Relaxed crystal structures

Ce3ThO8 (Cmmm), relaxed in r2SCAN:
{"group": "Cmmm", "cell": {"a": 7.748, "b": 10.962, "c": 3.878}, "sites": [["Ce", "2a", 0, 0, 0], ["Ce", "4f", 0.25, 0.25, 0.5], ["Th", "2b", 0.5, 0, 0], ["O", "4j", 0, 0.1244, 0.5], ["O", "4j", 0, 0.3722, 0.5], ["O", "8p", 0.2468, 0.1262, 0]]}

Th(SO4)2 (I-4m2), relaxed in r2SCAN:
{"group": "I-4m2", "cell": {"a": 6.956, "c": 6.146}, "sites": [["Th", "2a", 0, 0, 0], ["S", "2b", 0, 0, 0.5], ["S", "2c", 0, 0.5, 0.25], ["O", "8i", 0.1692, 0, 0.353], ["O", "8i", 0.3272, 0, 0.8889]]}

Th(SO4)(SeO4) (I-4m2), relaxed in r2SCAN:
{"group": "I-4m2", "cell": {"a": 7.223, "c": 6.165}, "sites": [["Th", "2a", 0, 0, 0], ["Se", "2c", 0, 0.5, 0.25], ["S", "2b", 0, 0, 0.5], ["O", "8i", 0.1632, 0, 0.3539], ["O", "8i", 0.3153, 0, 0.9037]]}

ThReO4(PO4) (I-4m2), relaxed in r2SCAN:
{"group": "I-4m2", "cell": {"a": 7.723, "c": 5.992}, "sites": [["Th", "2a", 0, 0, 0], ["P", "2b", 0, 0, 0.5], ["Re", "2c", 0, 0.5, 0.25], ["O", "8i", 0.1563, 0, 0.3391], ["O", "8i", 0.3163, 0, 0.9134]]}

Th(SO4)(SeO4) (I-4m2), relaxed in r2SCAN:
{"group": "I-4m2", "cell": {"a": 6.951, "c": 6.349}, "sites": [["Th", "2a", 0, 0, 0], ["Se", "2b", 0, 0, 0.5], ["S", "2c", 0, 0.5, 0.25], ["O", "8i", 0.1838, 0, 0.335], ["O", "8i", 0.3271, 0, 0.8844]]}

La2ThO4Cl2 (I4/mmm), relaxed in r2SCAN:
{"group": "I4/mmm", "cell": {"a": 4.03, "c": 19.822}, "sites": [["Th", "2a", 0, 0, 0], ["La", "4e", 0, 0, 0.3667], ["Cl", "4e", 0, 0, 0.2023], ["O", "8g", 0, 0.5, 0.0695]]}

Bi2ThO4Cl2 (I4/mmm), relaxed in r2SCAN:
{"group": "I4/mmm", "cell": {"a": 3.937, "c": 20.47}, "sites": [["Th", "2a", 0, 0, 0], ["Bi", "4e", 0, 0, 0.3706], ["Cl", "4e", 0, 0, 0.1957], ["O", "8g", 0, 0.5, 0.0682]]}

Th3O4TeSe (I4mm), relaxed in r2SCAN:
{"group": "I4mm", "cell": {"a": 4.002, "c": 21.352}, "sites": [["Th", "2a", 0, 0, 0], ["Th", "2a", 0, 0, 0.372], ["Th", "2a", 0, 0, 0.6284], ["Te", "2a", 0, 0, 0.2044], ["Se", "2a", 0, 0, 0.8144], ["O", "4b", 0, 0.5, 0.0665], ["O", "4b", 0, 0.5, 0.9374]]}
